Relaxed surfaces of Pb2GaTaO6 (R3)

Miller indices refer to the conventional cell with roughly a = 5.6 Å, c = 13.9 Å. A slab's termination, or an adsorbate's site, needn't be the most stable one. Unless it was free, the lattice is the bulk crystal's, which may come from another functional.

A (01-12) slab (3 Ga, 18 O, 6 Pb and 3 Ta atoms), relaxed in r2SCAN with the first 10 atoms held:
30
Lattice="5.6224 0 0 0 5.6407 0 0 0 24.905" pbc="T T F"
O 5.544 0.022 11.438
O 2.88 2.857 11.432
Pb 2.811 0.272 11.566
Pb 0 3.126 11.59
O 1.394 1.512 13.343
O 1.411 4.335 13.326
O 4.16 1.444 13.44
O 4.29 4.256 13.437
Ta 0 0.149 13.465
Ga 2.811 2.981 13.473
Pb 2.595 0.393 7.508
O 2.476 2.799 7.542
Pb 0.117 3.328 7.53
O 0.353 5.594 7.579
O 3.974 4.542 9.335
Ga 0.009 0.214 9.44
O 4.442 1.754 9.368
Ta 2.862 2.973 9.442
O 1.751 1.152 9.571
O 1.119 3.951 9.582
O 0.068 0.027 15.451
O 2.756 2.927 15.459
Pb 5.573 3.086 15.457
Pb 2.829 0.17 15.651
Ga 0.009 0.151 17.337
Ta 2.782 2.946 17.321
O 4.201 1.519 17.408
O 4.213 4.327 17.405
O 1.439 1.512 17.486
O 1.425 4.332 17.499
